Relaxed structures from a DFT study of WO3 adsorbed on W(110)

They can include metastable forms and reference structures, such as a clean host or a free molecule. Learned potentials proposed many of the starting structures, and made any amorphous part.

A slab (O3W65), relaxed in rev-vdW-DF2 with the first 32 atoms held:
68
Lattice="10.9878 0 0 -3.6626 10.3594 0 0 0 22.5" pbc="T T F"
W 0 0 6
W 2.747 0 6
W 5.494 0 6
W 8.241 0 6
W -0.916 2.59 6
W 1.831 2.59 6
W 4.578 2.59 6
W 7.325 2.59 6
W -1.831 5.18 6
W 0.916 5.18 6
W 3.663 5.18 6
W 6.41 5.18 6
W -2.747 7.769 6
W 0 7.769 6
W 2.747 7.769 6
W 5.494 7.769 6
W 0.916 1.295 8.243
W 3.663 1.295 8.243
W 6.41 1.295 8.243
W 9.156 1.295 8.243
W 0 3.885 8.243
W 2.747 3.885 8.243
W 5.494 3.885 8.243
W 8.241 3.885 8.243
W -0.916 6.475 8.243
W 1.831 6.475 8.243
W 4.578 6.475 8.243
W 7.325 6.475 8.243
W -1.831 9.064 8.243
W 0.916 9.064 8.243
W 3.663 9.064 8.243
W 6.41 9.064 8.243
W 2.745 0.001 10.479
W 8.228 0.009 10.506
W 10.968 0.019 10.5
W -0.903 2.597 10.474
W 1.841 2.588 10.486
W 4.589 2.583 10.487
W 7.356 2.594 10.482
W -1.831 5.19 10.49
W 0.918 5.178 10.49
W 3.668 5.171 10.486
W 6.408 5.181 10.479
W -0.009 7.766 10.49
W 2.744 7.755 10.474
W 5.469 7.782 10.5
W 8.234 7.774 10.483
W 1.838 10.329 10.482
W 0.944 1.309 12.643
W 0.015 3.893 12.637
W 8.239 3.91 12.624
W 4.575 6.444 12.643
W 1.829 6.458 12.637
W 7.321 6.477 12.648
W -1.834 9.068 12.648
W 0.892 9.058 12.624
W 6.421 9.057 12.619
W 3.664 1.296 12.656
W 6.405 1.298 12.674
W 2.755 3.879 12.657
W 5.494 3.884 12.656
W -0.921 6.479 12.653
W 9.201 1.328 12.846
W 3.647 9.012 12.846
O 9.116 1.277 14.838
O 3.666 9.109 14.838
W 7.381 0.609 15.028
O 6.396 1.304 16.262

A slab (O3W65), relaxed in rev-vdW-DF2 with the first 32 atoms held:
68
Lattice="10.9878 0 0 -3.6626 10.3594 0 0 0 22.5" pbc="T T F"
W 0 0 6
W 2.747 0 6
W 5.494 0 6
W 8.241 0 6
W -0.916 2.59 6
W 1.831 2.59 6
W 4.578 2.59 6
W 7.325 2.59 6
W -1.831 5.18 6
W 0.916 5.18 6
W 3.663 5.18 6
W 6.41 5.18 6
W -2.747 7.769 6
W 0 7.769 6
W 2.747 7.769 6
W 5.494 7.769 6
W 0.916 1.295 8.243
W 3.663 1.295 8.243
W 6.41 1.295 8.243
W 9.156 1.295 8.243
W 0 3.885 8.243
W 2.747 3.885 8.243
W 5.494 3.885 8.243
W 8.241 3.885 8.243
W -0.916 6.475 8.243
W 1.831 6.475 8.243
W 4.578 6.475 8.243
W 7.325 6.475 8.243
W -1.831 9.064 8.243
W 0.916 9.064 8.243
W 3.663 9.064 8.243
W 6.41 9.064 8.243
W 0.002 0 10.512
W 2.746 0.007 10.495
W 5.489 0.006 10.492
W 8.232 0.006 10.48
W -0.883 2.602 10.457
W 1.844 2.58 10.492
W 4.588 2.583 10.504
W 7.318 2.592 10.492
W -1.828 5.176 10.485
W 0.924 5.174 10.492
W 3.676 5.171 10.492
W 6.402 5.178 10.495
W 2.746 7.735 10.457
W -2.744 7.767 10.485
W 0.005 7.768 10.485
W 5.495 7.768 10.512
W 9.118 1.355 12.617
W 0.016 3.863 12.627
W 8.254 3.879 12.65
W 7.406 6.44 12.649
W 1.857 6.466 12.626
W -1.771 9 12.649
W 0.925 9.054 12.649
W 3.593 9.081 12.617
W 3.622 1.272 12.661
W 2.762 3.874 12.659
W 5.502 3.93 12.661
W -0.882 6.451 12.67
W 0.881 1.227 12.751
W 6.349 1.338 12.834
W 4.631 6.53 12.75
W 6.548 8.967 12.76
O 10.3 0.287 14.075
O 4.995 8.323 14.075
W 8.154 0.062 14.566
O 6.715 1.078 14.94

A slab (O3W65), relaxed in rev-vdW-DF2 with the first 32 atoms held:
68
Lattice="10.9878 0 0 -3.6626 10.3594 0 0 0 22.5" pbc="T T F"
W 0 0 6
W 2.747 0 6
W 5.494 0 6
W 8.241 0 6
W -0.916 2.59 6
W 1.831 2.59 6
W 4.578 2.59 6
W 7.325 2.59 6
W -1.831 5.18 6
W 0.916 5.18 6
W 3.663 5.18 6
W 6.41 5.18 6
W -2.747 7.769 6
W 0 7.769 6
W 2.747 7.769 6
W 5.494 7.769 6
W 0.916 1.295 8.243
W 3.663 1.295 8.243
W 6.41 1.295 8.243
W 9.156 1.295 8.243
W 0 3.885 8.243
W 2.747 3.885 8.243
W 5.494 3.885 8.243
W 8.241 3.885 8.243
W -0.916 6.475 8.243
W 1.831 6.475 8.243
W 4.578 6.475 8.243
W 7.325 6.475 8.243
W -1.831 9.064 8.243
W 0.916 9.064 8.243
W 3.663 9.064 8.243
W 6.41 9.064 8.243
W 2.743 0.003 10.481
W 5.487 0.002 10.491
W 10.97 0.014 10.496
W 1.813 2.603 10.496
W 4.574 2.594 10.48
W 7.339 2.573 10.496
W 10.052 2.605 10.51
W -1.81 5.173 10.496
W 0.928 5.19 10.469
W 3.67 5.178 10.481
W 6.426 5.168 10.488
W -0.004 7.776 10.491
W 2.747 7.77 10.492
W 5.498 7.764 10.481
W 8.236 7.773 10.48
W 4.573 10.345 10.469
W 0.94 1.278 12.624
W 3.645 1.296 12.65
W 6.377 1.275 12.621
W 2.779 3.892 12.648
W 5.459 3.884 12.648
W -0.907 6.512 12.621
W 1.844 6.486 12.633
W 7.315 6.508 12.648
W 3.656 9.05 12.633
W 6.414 9.033 12.648
W -1.837 9.082 12.65
W 4.585 6.471 12.65
W 0.909 9.069 12.656
W 9.142 1.223 12.8
W 0.064 3.924 12.801
W 8.167 3.938 12.787
W 9.555 2.956 14.806
O 9.263 1.121 14.865
O 0.2 3.844 14.865
O 8.047 4.022 14.868

A slab (O3W65), relaxed in rev-vdW-DF2 with the first 32 atoms held:
68
Lattice="10.9878 0 0 -3.6626 10.3594 0 0 0 22.5" pbc="T T F"
W 0 0 6
W 2.747 0 6
W 5.494 0 6
W 8.241 0 6
W -0.916 2.59 6
W 1.831 2.59 6
W 4.578 2.59 6
W 7.325 2.59 6
W -1.831 5.18 6
W 0.916 5.18 6
W 3.663 5.18 6
W 6.41 5.18 6
W -2.747 7.769 6
W 0 7.769 6
W 2.747 7.769 6
W 5.494 7.769 6
W 0.916 1.295 8.243
W 3.663 1.295 8.243
W 6.41 1.295 8.243
W 9.156 1.295 8.243
W 0 3.885 8.243
W 2.747 3.885 8.243
W 5.494 3.885 8.243
W 8.241 3.885 8.243
W -0.916 6.475 8.243
W 1.831 6.475 8.243
W 4.578 6.475 8.243
W 7.325 6.475 8.243
W -1.831 9.064 8.243
W 0.916 9.064 8.243
W 3.663 9.064 8.243
W 6.41 9.064 8.243
W 2.769 7.808 10.429
W 5.486 0.011 10.488
W 8.244 0.008 10.491
W 1.826 2.59 10.496
W 4.549 2.606 10.503
W 7.315 2.594 10.491
W 10.063 2.572 10.473
W -1.823 5.18 10.505
W 0.923 5.158 10.506
W 3.659 5.185 10.493
W 6.407 5.181 10.478
W -2.729 7.756 10.499
W 0.008 7.767 10.495
W 5.505 7.769 10.486
W -3.659 10.35 10.491
W -0.916 10.354 10.488
W 0.898 1.289 12.638
W 9.15 1.281 12.646
W -0.034 3.823 12.647
W 8.177 3.861 12.635
W 4.599 6.486 12.646
W 1.888 6.557 12.602
W 3.659 9.07 12.626
W 3.644 1.282 12.653
W 6.399 1.291 12.656
W 5.474 3.895 12.651
W 7.316 6.456 12.653
W -1.817 9.029 12.658
W 0.909 9.083 12.658
W 6.418 9.059 12.655
W -0.926 6.443 12.775
W 2.762 3.87 12.913
O -0.58 5.08 14.398
O 2.456 4.063 14.85
W 1.242 5.502 14.869
O 1.496 6.649 16.13
